Relaxed crystal structures

K2Rh5B4 (Fmmm), relaxed in r2SCAN:
{"group": "Fmmm", "cell": {"a": 5.617, "b": 10.187, "c": 11.07}, "sites": [["K", "8i", 0, 0, 0.1413], ["Rh", "8f", 0.25, 0.25, 0.25], ["Rh", "8e", 0.25, 0.25, 0], ["Rh", "4b", 0, 0, 0.5], ["B", "16m", 0, 0.327, 0.1263]]}

Ba2Rh9B6 (P6/mmm), relaxed in r2SCAN:
{"group": "P6/mmm", "cell": {"a": 5.763, "c": 8.429}, "sites": [["Ba", "2e", 0, 0, 0.2862], ["Rh", "3g", 0.5, 0, 0.5], ["Rh", "6i", 0.5, 0, 0.1633], ["B", "2c", "1/3", "2/3", 0], ["B", "4h", "1/3", "2/3", 0.3327]]}

Ba3Rh7B6 (F222), relaxed in r2SCAN:
{"group": "F222", "cell": {"a": 5.951, "b": 9.751, "c": 16.863}, "sites": [["Ba", "8g", 0, 0, 0.0968], ["Ba", "4c", 0.25, 0.25, 0.25], ["Rh", "4b", 0, 0, 0.5], ["Rh", "8h", 0.25, 0.25, 0.003], ["Rh", "8g", 0, 0, 0.33], ["Rh", "8h", 0.25, 0.25, 0.6673], ["B", "16k", -0.0051, 0.3325, 0.085], ["B", "8i", 0.25, 0.5842, 0.25]]}

Ba2Rh5B4 (C2/m), relaxed in r2SCAN:
{"group": "C2/m", "cell": {"a": 12.751, "b": 3.935, "c": 7.956, "beta": 113.41}, "sites": [["Ba", "4i", 0.4955, 0, 0.2731], ["Rh", "2a", 0, 0, 0], ["Rh", "4i", 0.2568, 0, 0.8791], ["Rh", "4i", 0.2383, 0, 0.3663], ["B", "4i", 0.1777, 0, 0.0674], ["B", "4i", 0.1994, 0, 0.5987]]}

Ba2Rh5B4 (Fddd), relaxed in r2SCAN:
{"group": "Fddd", "origin": 1, "cell": {"a": 5.906, "b": 9.84, "c": 22.722}, "sites": [["Ba", "16g", 0, 0, 0.0723], ["Rh", "8b", 0, 0, 0.5], ["Rh", "16g", 0, 0, 0.2486], ["Rh", "16g", 0, 0, 0.3754], ["B", "32h", -0.008, 0.3331, 0.0624]]}
